Relaxed point defects in SiC (R3m)

Each is one defect in a periodic cell, named by the atoms that it adds and removes. Nearby atoms may have rearranged, and its site needn't be the most stable one. Unless it was free, the lattice is the bulk crystal's, which may come from another functional.

V in place of one Si atom (C272Si271V, atomic moments summing to 0.9 μB), relaxed in r2SCAN:
544
Lattice="-12.3111 0 0 -6.1555 -10.6617 0 -6.1555 3.5539 42.819" pbc="T T T"
C -16.928 -7.998 1.833
C -13.85 -7.997 1.832
C -10.773 -7.998 1.832
C -7.695 -8 1.835
C -15.39 -5.332 1.831
C -12.312 -5.331 1.832
C -9.234 -5.332 1.833
C -6.158 -5.339 1.842
C -13.851 -2.666 1.834
C -10.775 -2.665 1.835
C -7.702 -2.664 1.841
C -4.618 -2.667 1.834
C -12.311 -0.001 1.832
C -9.234 -0.001 1.833
C -6.156 -0.002 1.831
C -3.078 -0.002 1.834
Si -16.929 -9.775 2.463
Si -13.851 -9.775 2.463
Si -10.774 -9.776 2.462
Si -7.696 -9.777 2.464
Si -15.39 -7.109 2.463
Si -12.312 -7.109 2.462
Si -9.235 -7.11 2.463
Si -6.157 -7.114 2.468
Si -13.852 -4.444 2.463
Si -10.774 -4.444 2.464
Si -7.697 -4.444 2.466
Si -4.62 -4.445 2.464
Si -12.314 -1.778 2.464
Si -9.239 -1.777 2.468
Si -6.159 -1.779 2.464
Si -3.079 -1.779 2.464
C -16.93 -9.775 4.358
C -13.852 -9.775 4.358
C -10.775 -9.776 4.358
C -7.697 -9.776 4.358
C -15.391 -7.11 4.358
C -12.313 -7.11 4.357
C -9.236 -7.11 4.358
C -6.158 -7.112 4.362
C -13.852 -4.445 4.358
C -10.775 -4.445 4.359
C -7.697 -4.445 4.361
C -4.619 -4.445 4.359
C -12.314 -1.779 4.359
C -9.237 -1.778 4.362
C -6.158 -1.779 4.36
C -3.081 -1.779 4.359
Si -16.929 -7.998 4.983
Si -13.851 -7.997 4.981
Si -10.774 -7.998 4.981
Si -7.696 -7.999 4.983
Si -15.39 -5.332 4.982
Si -12.313 -5.332 4.981
Si -9.235 -5.333 4.982
Si -6.157 -5.333 4.983
Si -13.852 -2.667 4.982
Si -10.775 -2.667 4.983
Si -7.697 -2.667 4.983
Si -4.619 -2.667 4.982
Si -12.313 -0.002 4.982
Si -9.235 -0.001 4.983
Si -6.157 -0.001 4.982
Si -3.08 -0.002 4.982
C -16.93 -7.998 6.871
C -13.852 -7.998 6.87
C -10.774 -7.998 6.87
C -7.697 -7.998 6.871
C -15.391 -5.332 6.87
C -12.313 -5.332 6.87
C -9.235 -5.332 6.871
C -6.158 -5.333 6.871
C -13.852 -2.667 6.87
C -10.774 -2.667 6.871
C -7.697 -2.667 6.871
C -4.619 -2.668 6.871
C -12.313 -0.002 6.87
C -9.235 -0.001 6.871
C -6.158 -0.002 6.871
C -3.08 -0.002 6.87
Si -18.468 -8.886 7.501
Si -15.39 -8.886 7.501
Si -12.312 -8.886 7.5
Si -9.234 -8.886 7.501
Si -16.929 -6.22 7.501
Si -13.851 -6.22 7.5
Si -10.773 -6.22 7.5
Si -7.696 -6.22 7.502
Si -15.39 -3.555 7.501
Si -12.313 -3.554 7.501
Si -9.235 -3.555 7.501
Si -6.157 -3.555 7.502
Si -13.851 -0.889 7.5
Si -10.774 -0.889 7.501
Si -7.696 -0.889 7.501
Si -4.618 -0.89 7.501
C -18.467 -8.885 9.396
C -15.389 -8.885 9.396
C -12.312 -8.885 9.395
C -9.234 -8.885 9.396
C -16.928 -6.219 9.396
C -13.851 -6.219 9.396
C -10.773 -6.219 9.396
C -7.695 -6.219 9.397
C -15.39 -3.554 9.396
C -12.312 -3.554 9.396
C -9.234 -3.554 9.396
C -6.156 -3.554 9.397
C -13.85 -0.889 9.396
C -10.773 -0.888 9.396
C -7.695 -0.889 9.396
C -4.617 -0.889 9.396
Si -16.929 -7.997 10.02
Si -13.851 -7.997 10.02
Si -10.774 -7.997 10.019
Si -7.696 -7.997 10.019
Si -15.39 -5.332 10.02
Si -12.313 -5.332 10.019
Si -9.235 -5.332 10.02
Si -6.157 -5.332 10.02
Si -13.851 -2.666 10.019
Si -10.774 -2.666 10.019
Si -7.696 -2.666 10.02
Si -4.618 -2.666 10.02
Si -12.312 -0.001 10.019
Si -9.235 -0.001 10.02
Si -6.157 -0.001 10.02
Si -3.079 -0.001 10.019
C -16.928 -7.996 11.908
C -13.85 -7.996 11.908
C -10.773 -7.996 11.908
C -7.695 -7.996 11.908
C -15.389 -5.331 11.908
C -12.311 -5.331 11.908
C -9.234 -5.331 11.908
C -6.156 -5.331 11.909
C -13.85 -2.665 11.908
C -10.773 -2.665 11.908
C -7.695 -2.665 11.909
C -4.617 -2.665 11.909
C -12.311 0 11.908
C -9.233 0.001 11.908
C -6.156 0.001 11.908
C -3.078 0 11.908
Si -18.468 -7.109 12.539
Si -15.39 -7.108 12.539
Si -12.312 -7.108 12.539
Si -9.234 -7.109 12.539
Si -16.928 -4.443 12.539
Si -13.851 -4.443 12.539
Si -10.774 -4.443 12.539
Si -7.696 -4.443 12.539
Si -15.39 -1.777 12.539
Si -12.312 -1.777 12.539
Si -9.235 -1.777 12.539
Si -6.157 -1.777 12.539
Si -13.851 0.888 12.539
Si -10.773 0.888 12.539
Si -7.695 0.888 12.539
Si -4.618 0.888 12.539
C -18.468 -7.108 14.434
C -15.39 -7.108 14.434
C -12.313 -7.108 14.434
C -9.235 -7.108 14.434
C -16.929 -4.443 14.434
C -13.852 -4.443 14.434
C -10.774 -4.443 14.434
C -7.696 -4.443 14.434
C -15.391 -1.778 14.434
C -12.313 -1.778 14.434
C -9.235 -1.778 14.434
C -6.157 -1.777 14.434
C -13.852 0.888 14.434
C -10.774 0.888 14.434
C -7.696 0.888 14.434
C -4.618 0.888 14.434
Si -16.929 -7.996 15.057
Si -13.851 -7.996 15.058
Si -10.773 -7.996 15.058
Si -7.695 -7.996 15.057
Si -15.39 -5.331 15.058
Si -12.312 -5.331 15.058
Si -9.234 -5.331 15.057
Si -6.156 -5.331 15.057
Si -13.851 -2.665 15.057
Si -10.773 -2.665 15.057
Si -7.695 -2.665 15.058
Si -4.618 -2.665 15.057
Si -12.312 0 15.057
Si -9.234 0 15.057
Si -6.156 0 15.058
Si -3.079 0 15.057
C -20.007 -7.997 16.946
C -16.93 -7.997 16.946
C -13.852 -7.997 16.946
C -10.774 -7.997 16.946
C -18.469 -5.331 16.946
C -15.391 -5.331 16.946
C -12.313 -5.331 16.946
C -9.235 -5.331 16.946
C -16.93 -2.666 16.946
C -13.852 -2.665 16.946
C -10.774 -2.666 16.946
C -7.697 -2.666 16.946
C -15.391 0 16.946
C -12.313 0 16.946
C -9.236 0 16.946
C -6.158 0 16.946
Si -18.468 -8.885 17.577
Si -15.391 -8.884 17.577
Si -12.312 -8.884 17.577
Si -9.234 -8.884 17.577
Si -16.929 -6.219 17.577
Si -13.851 -6.219 17.576
Si -10.773 -6.219 17.577
Si -7.696 -6.219 17.577
Si -15.39 -3.553 17.577
Si -12.312 -3.553 17.577
Si -9.235 -3.554 17.577
Si -6.157 -3.554 17.577
Si -13.851 -0.888 17.577
Si -10.774 -0.888 17.577
Si -7.696 -0.888 17.577
Si -4.618 -0.888 17.577
C -18.468 -8.884 19.472
C -15.39 -8.884 19.472
C -12.312 -8.884 19.472
C -9.234 -8.884 19.471
C -16.929 -6.219 19.472
C -13.851 -6.219 19.471
C -10.773 -6.219 19.472
C -7.696 -6.219 19.472
C -15.39 -3.553 19.472
C -12.312 -3.553 19.472
C -9.235 -3.553 19.472
C -6.157 -3.553 19.472
C -13.851 -0.888 19.472
C -10.773 -0.888 19.472
C -7.696 -0.888 19.472
C -4.618 -0.888 19.472
Si -20.008 -7.997 20.096
Si -16.93 -7.997 20.096
Si -13.852 -7.997 20.095
Si -10.774 -7.997 20.096
Si -18.469 -5.331 20.095
Si -15.391 -5.331 20.095
Si -12.313 -5.331 20.095
Si -9.235 -5.331 20.095
Si -16.93 -2.666 20.095
Si -13.852 -2.666 20.096
Si -10.774 -2.666 20.096
Si -7.696 -2.666 20.096
Si -15.391 0 20.095
Si -12.313 -0.001 20.096
Si -9.235 -0.001 20.096
Si -6.158 -0.001 20.095
C -20.007 -7.996 21.984
C -16.929 -7.996 21.984
C -13.851 -7.996 21.984
C -10.773 -7.996 21.984
C -18.468 -5.331 21.984
C -15.39 -5.331 21.984
C -12.312 -5.331 21.984
C -9.235 -5.331 21.984
C -16.929 -2.665 21.984
C -13.851 -2.665 21.984
C -10.773 -2.665 21.984
C -7.696 -2.665 21.984
C -15.39 0 21.984
C -12.312 0 21.984
C -9.234 0 21.984
C -6.157 0 21.984
Si -18.469 -7.109 22.615
Si -15.391 -7.109 22.615
Si -12.313 -7.109 22.615
Si -9.235 -7.109 22.615
Si -16.93 -4.443 22.615
Si -13.852 -4.443 22.615
Si -10.774 -4.443 22.615
Si -7.696 -4.443 22.615
Si -15.391 -1.778 22.615
Si -12.313 -1.778 22.615
Si -9.235 -1.778 22.615
Si -6.157 -1.778 22.615
Si -13.852 0.888 22.615
Si -10.774 0.887 22.615
Si -7.696 0.888 22.615
Si -4.619 0.887 22.615
C -18.468 -7.109 24.51
C -15.39 -7.109 24.509
C -12.312 -7.109 24.51
C -9.235 -7.109 24.51
C -16.929 -4.443 24.509
C -13.851 -4.443 24.51
C -10.774 -4.443 24.509
C -7.696 -4.443 24.509
C -15.39 -1.778 24.51
C -12.313 -1.778 24.51
C -9.235 -1.778 24.51
C -6.157 -1.778 24.509
C -13.851 0.887 24.51
C -10.774 0.887 24.51
C -7.696 0.887 24.51
C -4.618 0.888 24.51
Si -20.006 -7.997 25.134
Si -16.928 -7.997 25.134
Si -13.851 -7.997 25.133
Si -10.773 -7.997 25.134
Si -18.467 -5.331 25.133
Si -15.389 -5.331 25.133
Si -12.312 -5.331 25.133
Si -9.234 -5.331 25.133
Si -16.928 -2.666 25.133
Si -13.85 -2.666 25.134
Si -10.773 -2.666 25.134
Si -7.695 -2.666 25.133
Si -15.389 0 25.134
Si -12.312 0 25.134
Si -9.234 0 25.134
Si -6.156 0 25.133
C -20.006 -7.997 27.022
C -16.928 -7.997 27.022
C -13.85 -7.997 27.021
C -10.773 -7.997 27.022
C -18.467 -5.332 27.021
C -15.389 -5.332 27.021
C -12.311 -5.332 27.021
C -9.233 -5.332 27.021
C -16.928 -2.667 27.021
C -13.85 -2.666 27.022
C -10.772 -2.666 27.022
C -7.695 -2.667 27.022
C -15.389 -0.001 27.022
C -12.311 -0.001 27.022
C -9.234 -0.001 27.022
C -6.156 -0.001 27.021
Si -20.005 -6.22 27.652
Si -16.927 -6.22 27.652
Si -13.849 -6.219 27.652
Si -10.771 -6.22 27.652
Si -18.466 -3.554 27.652
Si -15.388 -3.554 27.653
Si -12.31 -3.554 27.653
Si -9.233 -3.554 27.653
Si -16.927 -0.889 27.652
Si -13.849 -0.889 27.653
Si -10.772 -0.889 27.653
Si -7.694 -0.889 27.652
Si -15.388 1.777 27.653
Si -12.31 1.777 27.653
Si -9.233 1.777 27.652
Si -6.155 1.777 27.652
C -20.004 -6.22 29.547
C -16.926 -6.22 29.547
C -13.849 -6.219 29.546
C -10.771 -6.219 29.546
C -18.465 -3.554 29.546
C -15.387 -3.554 29.547
C -12.31 -3.554 29.547
C -9.232 -3.554 29.547
C -16.926 -0.889 29.547
C -13.849 -0.889 29.547
C -10.771 -0.888 29.547
C -7.693 -0.888 29.547
C -15.387 1.777 29.547
C -12.31 1.777 29.547
C -9.232 1.777 29.547
C -6.154 1.777 29.546
Si -20.005 -7.997 30.17
Si -16.927 -7.997 30.17
Si -13.849 -7.997 30.169
Si -10.772 -7.997 30.169
Si -18.466 -5.331 30.17
Si -15.388 -5.331 30.169
Si -12.31 -5.332 30.169
Si -9.232 -5.331 30.169
Si -16.927 -2.666 30.17
Si -13.849 -2.666 30.17
Si -10.772 -2.666 30.17
Si -7.693 -2.666 30.17
Si -15.388 -0.001 30.17
Si -12.31 -0.001 30.171
Si -9.233 -0.001 30.17
Si -6.155 -0.001 30.169
C -20.004 -7.997 32.059
C -16.926 -7.997 32.058
C -13.848 -7.996 32.056
C -10.771 -7.996 32.057
C -18.465 -5.331 32.058
C -15.388 -5.33 32.057
C -12.31 -5.331 32.057
C -9.232 -5.331 32.057
C -16.926 -2.665 32.058
C -13.849 -2.665 32.059
C -10.771 -2.665 32.059
C -7.693 -2.665 32.058
C -15.388 0 32.059
C -12.31 0 32.059
C -9.232 0 32.058
C -6.154 0 32.057
Si -21.545 -7.108 32.687
Si -18.466 -7.108 32.688
Si -15.387 -7.108 32.686
Si -12.311 -7.108 32.688
Si -20.005 -4.443 32.688
Si -16.927 -4.443 32.688
Si -13.849 -4.443 32.688
Si -10.772 -4.444 32.687
Si -18.466 -1.777 32.688
Si -15.389 -1.778 32.689
Si -12.311 -1.777 32.69
Si -9.232 -1.778 32.688
Si -16.928 0.888 32.688
Si -13.849 0.887 32.69
Si -10.772 0.888 32.689
Si -7.693 0.889 32.687
C -21.544 -7.107 34.58
C -18.465 -7.108 34.582
C -15.385 -7.107 34.579
C -12.309 -7.107 34.582
C -20.004 -4.442 34.583
C -16.926 -4.442 34.583
C -13.848 -4.443 34.582
C -10.771 -4.444 34.58
C -18.465 -1.777 34.583
C -15.388 -1.777 34.584
C -12.31 -1.777 34.585
C -9.231 -1.777 34.582
C -16.926 0.889 34.582
C -13.848 0.888 34.585
C -10.772 0.888 34.585
C -7.691 0.89 34.58
Si -21.542 -5.33 35.205
Si -18.464 -5.33 35.207
Si -15.386 -5.33 35.205
Si -12.309 -5.33 35.206
Si -20.003 -2.664 35.207
Si -16.926 -2.665 35.208
Si -13.848 -2.666 35.205
Si -10.769 -2.668 35.202
Si -18.464 0.001 35.205
Si -15.388 0.001 35.205
Si -12.31 0 35.211
Si -9.228 0.002 35.201
Si -16.926 2.667 35.206
Si -13.85 2.668 35.202
Si -10.767 2.668 35.201
Si -7.691 2.667 35.205
C -21.542 -5.33 37.093
C -18.463 -5.33 37.096
C -15.384 -5.33 37.093
C -12.308 -5.33 37.095
C -20.002 -2.664 37.096
C -16.925 -2.664 37.097
C -13.847 -2.669 37.093
C -10.769 -2.671 37.087
C -18.463 0.003 37.092
C -15.39 0.003 37.093
C -12.308 0.001 37.113
C -9.222 0.006 37.086
C -16.924 2.667 37.094
C -13.852 2.67 37.087
C -10.762 2.672 37.085
C -7.689 2.668 37.093
Si -23.079 -6.217 37.726
Si -20.003 -6.216 37.726
Si -16.921 -6.215 37.725
Si -13.845 -6.217 37.726
Si -21.54 -3.554 37.725
Si -18.463 -3.552 37.727
Si -15.386 -3.555 37.728
Si -12.306 -3.553 37.726
Si -19.998 -0.885 37.725
Si -16.927 -0.886 37.728
Si -13.86 -0.895 37.721
Si -10.748 -0.895 37.711
Si -18.462 1.779 37.726
Si -15.385 1.78 37.726
Si -12.305 1.8 37.711
Si -9.227 1.781 37.724
C -23.08 -6.217 39.621
C -20.007 -6.211 39.621
C -16.917 -6.206 39.62
C -13.845 -6.216 39.622
C -21.538 -3.559 39.62
C -18.465 -3.553 39.621
C -15.395 -3.565 39.622
C -12.307 -3.552 39.622
C -19.988 -0.886 39.62
C -16.941 -0.888 39.622
C -13.94 -0.94 39.605
C -10.679 -0.919 39.581
C -18.461 1.78 39.621
C -15.386 1.78 39.622
C -9.222 1.784 39.62
C -12.292 1.872 39.58
Si -21.544 -5.331 40.247
Si -18.464 -5.33 40.244
Si -15.386 -5.332 40.249
Si -12.307 -5.331 40.247
Si -20.003 -2.664 40.244
Si -16.929 -2.667 40.247
Si -10.763 -2.672 40.247
Si -18.466 0.004 40.249
V -12.32 -0.007 40.185
Si -9.21 0.006 40.249
Si -16.926 2.669 40.246
Si -13.85 2.676 40.247
Si -10.757 2.682 40.248
Si -7.687 2.67 40.246
Si -13.859 -2.689 40.254
Si -15.413 0.004 40.254
C -21.544 -5.331 42.136
C -18.466 -5.332 42.134
C -15.389 -5.334 42.138
C -12.311 -5.332 42.137
C -20.006 -2.666 42.134
C -16.929 -2.667 42.136
C -13.852 -2.674 42.141
C -10.771 -2.668 42.136
C -18.469 0 42.138
C -15.397 0.001 42.141
C -9.232 0.001 42.136
C -16.927 2.665 42.136
C -13.851 2.667 42.135
C -10.77 2.665 42.136
C -7.694 2.665 42.136
C -12.327 -0.01 42.186
Si -21.546 -7.108 42.763
Si -18.467 -7.11 42.761
Si -15.389 -7.11 42.765
Si -12.312 -7.109 42.762
Si -20.006 -4.444 42.762
Si -16.929 -4.445 42.762
Si -13.852 -4.449 42.766
Si -10.772 -4.446 42.763
Si -18.469 -1.778 42.762
Si -15.392 -1.78 42.763
Si -12.313 -1.788 42.769
Si -9.234 -1.778 42.761
Si -16.934 0.889 42.766
Si -13.86 0.891 42.769
Si -10.775 0.886 42.758
Si -7.695 0.888 42.765

One Si vacancy (C153Si152), relaxed in r2SCAN:
305
Lattice="4.6167 7.9963 0 4.6167 -7.9963 0 -1.5389 -0.8885 -42.819" pbc="T T T"
C 4.615 -6.222 -40.979
C 3.076 -3.555 -40.983
C 6.154 -3.555 -40.983
C 1.536 -0.889 -40.979
C 4.615 -0.89 -40.983
C 7.693 -0.889 -40.981
C 3.076 1.776 -40.982
C 6.154 1.776 -40.982
C 4.615 4.442 -40.982
Si 3.076 -5.332 -40.352
Si 1.537 -2.666 -40.352
Si 4.615 -2.666 -40.353
Si 3.076 -0.001 -40.352
Si 6.154 -0.001 -40.352
Si 1.537 2.665 -40.352
Si 4.615 2.665 -40.352
Si 3.076 5.33 -40.352
Si -0.002 -0.001 -40.349
C 3.077 -5.331 -38.458
C 1.538 -2.666 -38.458
C 4.616 -2.666 -38.458
C -0.001 -0.001 -38.456
C 3.077 -0.001 -38.458
C 6.154 -0.001 -38.458
C 1.538 2.665 -38.458
C 4.616 2.665 -38.458
C 3.077 5.33 -38.458
Si 4.616 -6.22 -37.834
Si 3.077 -3.554 -37.835
Si 6.154 -3.554 -37.835
Si 1.538 -0.889 -37.834
Si 4.616 -0.889 -37.835
Si 7.693 -0.889 -37.834
Si 3.077 1.776 -37.835
Si 6.155 1.776 -37.835
Si 4.616 4.442 -37.835
C 4.616 -6.22 -35.946
C 3.077 -3.554 -35.947
C 6.155 -3.554 -35.947
C 1.538 -0.889 -35.946
C 4.616 -0.889 -35.947
C 7.694 -0.889 -35.946
C 3.077 1.777 -35.947
C 6.155 1.777 -35.947
C 4.616 4.442 -35.947
Si 3.077 -7.108 -35.316
Si 1.538 -4.443 -35.316
Si 4.616 -4.443 -35.316
Si -0.001 -1.777 -35.316
Si 3.077 -1.777 -35.316
Si 6.155 -1.777 -35.316
Si 1.538 0.888 -35.316
Si 4.616 0.888 -35.316
Si 3.077 3.554 -35.316
C 3.077 -7.108 -33.422
C 1.539 -4.443 -33.422
C 4.616 -4.442 -33.422
C 0 -1.777 -33.422
C 3.078 -1.777 -33.422
C 6.155 -1.777 -33.422
C 1.539 0.888 -33.422
C 4.616 0.888 -33.422
C 3.078 3.554 -33.422
Si 4.616 -6.219 -32.799
Si 3.078 -3.554 -32.799
Si 6.155 -3.554 -32.799
Si 1.539 -0.889 -32.799
Si 4.616 -0.889 -32.799
Si 7.694 -0.889 -32.799
Si 3.078 1.777 -32.799
Si 6.155 1.777 -32.799
Si 4.616 4.442 -32.799
C 4.617 -6.219 -30.911
C 3.078 -3.554 -30.911
C 6.156 -3.554 -30.911
C 1.539 -0.888 -30.911
C 4.617 -0.888 -30.911
C 7.694 -0.888 -30.911
C 3.078 1.777 -30.911
C 6.156 1.777 -30.911
C 4.617 4.442 -30.911
Si 3.078 -5.331 -30.28
Si 1.539 -2.665 -30.28
Si 4.617 -2.665 -30.28
Si 0 0 -30.28
Si 3.078 0 -30.28
Si 6.156 0 -30.28
Si 1.539 2.665 -30.28
Si 4.617 2.665 -30.28
Si 3.078 5.331 -30.28
C 3.078 -5.331 -28.386
C 1.539 -2.665 -28.386
C 4.617 -2.665 -28.386
C 0 0 -28.386
C 3.078 0 -28.386
C 6.156 0 -28.386
C 1.539 2.665 -28.386
C 4.617 2.665 -28.386
C 3.078 5.331 -28.386
Si 4.617 -6.219 -27.763
Si 3.078 -3.554 -27.763
Si 6.156 -3.554 -27.763
Si 1.539 -0.888 -27.763
Si 4.617 -0.888 -27.763
Si 7.695 -0.888 -27.763
Si 3.078 1.777 -27.763
Si 6.156 1.777 -27.763
Si 4.617 4.442 -27.763
C 4.617 -6.219 -25.875
C 3.078 -3.554 -25.875
C 6.156 -3.554 -25.875
C 1.539 -0.888 -25.875
C 4.617 -0.888 -25.875
C 7.695 -0.888 -25.875
C 3.078 1.777 -25.875
C 6.156 1.777 -25.875
C 4.617 4.443 -25.875
Si 3.078 -7.108 -25.244
Si 1.539 -4.442 -25.244
Si 4.617 -4.442 -25.244
Si 0 -1.777 -25.244
Si 3.078 -1.777 -25.244
Si 6.156 -1.777 -25.244
Si 1.539 0.889 -25.244
Si 4.617 0.889 -25.244
Si 3.078 3.554 -25.244
C 3.078 -7.108 -23.35
C 1.539 -4.442 -23.35
C 4.617 -4.442 -23.35
C 0 -1.777 -23.35
C 3.078 -1.777 -23.35
C 6.156 -1.777 -23.35
C 1.539 0.889 -23.35
C 4.617 0.889 -23.35
C 3.078 3.554 -23.35
Si 4.617 -6.219 -22.727
Si 3.078 -3.554 -22.727
Si 6.156 -3.554 -22.727
Si 1.539 -0.888 -22.727
Si 4.617 -0.888 -22.727
Si 7.695 -0.888 -22.727
Si 3.078 1.777 -22.727
Si 6.156 1.777 -22.727
Si 4.617 4.443 -22.727
C 4.617 -6.219 -20.839
C 3.078 -3.554 -20.839
C 6.156 -3.554 -20.839
C 1.539 -0.888 -20.839
C 4.617 -0.888 -20.839
C 7.695 -0.888 -20.839
C 3.078 1.777 -20.839
C 6.156 1.777 -20.839
C 4.617 4.443 -20.839
Si 3.078 -5.331 -20.208
Si 1.539 -2.665 -20.208
Si 4.617 -2.665 -20.208
Si 0 0 -20.208
Si 3.078 0 -20.208
Si 6.156 0 -20.208
Si 1.539 2.666 -20.208
Si 4.617 2.666 -20.208
Si 3.078 5.331 -20.208
C 3.078 -5.331 -18.314
C 1.54 -2.665 -18.314
C 4.617 -2.665 -18.314
C 0.001 0 -18.314
C 3.078 0 -18.314
C 6.156 0 -18.314
C 1.54 2.666 -18.314
C 4.617 2.666 -18.314
C 3.078 5.331 -18.314
Si 4.617 -6.219 -17.69
Si 3.078 -3.554 -17.691
Si 6.156 -3.554 -17.69
Si 1.54 -0.888 -17.69
Si 4.617 -0.888 -17.69
Si 7.695 -0.888 -17.69
Si 3.078 1.777 -17.69
Si 6.156 1.777 -17.69
Si 4.617 4.443 -17.69
C 4.618 -6.219 -15.802
C 3.079 -3.553 -15.803
C 6.157 -3.553 -15.803
C 1.54 -0.888 -15.802
C 4.618 -0.888 -15.803
C 7.695 -0.888 -15.802
C 3.079 1.778 -15.802
C 6.157 1.778 -15.802
C 4.618 4.443 -15.802
Si 4.618 -4.441 -15.172
Si 3.079 -1.777 -15.172
Si 6.157 -1.776 -15.172
Si 1.54 0.889 -15.172
Si 4.618 0.889 -15.172
Si 7.695 0.889 -15.172
Si 3.079 3.555 -15.172
Si 6.157 3.555 -15.171
Si 4.618 6.22 -15.172
C 4.618 -4.441 -13.278
C 3.08 -1.777 -13.278
C 6.157 -1.776 -13.278
C 1.54 0.889 -13.278
C 4.619 0.889 -13.278
C 7.695 0.889 -13.278
C 3.079 3.555 -13.278
C 6.157 3.555 -13.277
C 4.618 6.22 -13.278
Si 4.618 -6.217 -12.656
Si 3.079 -3.553 -12.653
Si 6.157 -3.553 -12.654
Si 1.541 -0.889 -12.656
Si 4.618 -0.888 -12.654
Si 7.696 -0.888 -12.655
Si 3.08 1.778 -12.655
Si 6.157 1.778 -12.653
Si 4.618 4.443 -12.653
C 4.617 -6.216 -10.769
C 3.08 -3.553 -10.764
C 6.158 -3.553 -10.766
C 1.542 -0.889 -10.769
C 4.619 -0.887 -10.766
C 7.697 -0.887 -10.767
C 3.081 1.779 -10.768
C 6.157 1.779 -10.764
C 4.619 4.443 -10.764
Si 3.08 -5.33 -10.132
Si 1.541 -2.664 -10.132
Si 4.618 -2.664 -10.135
Si 0.006 0.003 -10.142
Si 3.079 0.002 -10.138
Si 6.158 0.002 -10.136
Si 1.541 2.665 -10.138
Si 4.618 2.666 -10.132
Si 3.081 5.332 -10.136
C 0.011 0.006 -8.253
C 3.08 -5.329 -8.235
C 1.541 -2.665 -8.235
C 4.618 -2.664 -8.239
C 3.077 0.003 -8.246
C 6.159 0.003 -8.242
C 1.542 2.663 -8.246
C 4.619 2.667 -8.235
C 3.082 5.332 -8.242
Si 4.62 -6.217 -7.613
Si 3.081 -3.552 -7.609
Si 6.159 -3.543 -7.623
Si 1.542 -0.887 -7.613
Si 4.627 -0.891 -7.623
Si 7.695 -0.888 -7.633
Si 3.079 1.778 -7.609
Si 6.157 1.777 -7.61
Si 4.618 4.444 -7.61
C 6.158 -3.731 -5.779
C 4.465 -0.797 -5.779
C 7.857 -0.795 -5.796
C 4.618 -6.217 -5.721
C 3.075 -3.556 -5.718
C 1.542 -0.889 -5.721
C 3.081 1.779 -5.719
C 6.155 1.782 -5.719
C 4.621 4.439 -5.719
Si 4.605 -4.431 -5.075
Si 3.081 -1.793 -5.075
Si 1.541 0.89 -5.089
Si 4.626 0.898 -5.078
Si 7.679 0.896 -5.08
Si 3.091 3.557 -5.078
Si 6.156 3.554 -5.086
Si 4.616 6.202 -5.08
C 4.608 -4.448 -3.189
C 3.068 -1.782 -3.189
C 1.536 0.887 -3.192
C 4.614 0.892 -3.189
C 7.69 0.891 -3.192
C 3.08 3.549 -3.189
C 6.153 3.552 -3.19
C 4.616 6.214 -3.192
C 6.143 -1.784 -3.003
Si 4.614 -6.223 -2.568
Si 3.074 -3.556 -2.562
Si 6.151 -3.576 -2.575
Si 1.534 -0.889 -2.568
Si 4.595 -0.881 -2.575
Si 7.704 -0.883 -2.58
Si 3.075 1.775 -2.567
Si 6.152 1.776 -2.563
Si 4.614 4.44 -2.563
C 4.614 -6.222 -0.678
C 3.075 -3.556 -0.676
C 6.153 -3.563 -0.671
C 1.535 -0.889 -0.678
C 4.607 -0.886 -0.671
C 7.695 -0.888 -0.676
C 3.075 1.775 -0.677
C 6.153 1.776 -0.677
C 4.615 4.441 -0.677
Si 3.076 -5.333 -0.051
Si 1.536 -2.666 -0.051
Si 4.615 -2.667 -0.054
Si 7.691 -2.667 -0.055
Si -0.001 0 -0.05
Si 6.152 -0.002 -0.055
Si 4.614 2.664 -0.051
Si 3.071 0.001 -0.048
Si 1.536 2.66 -0.048
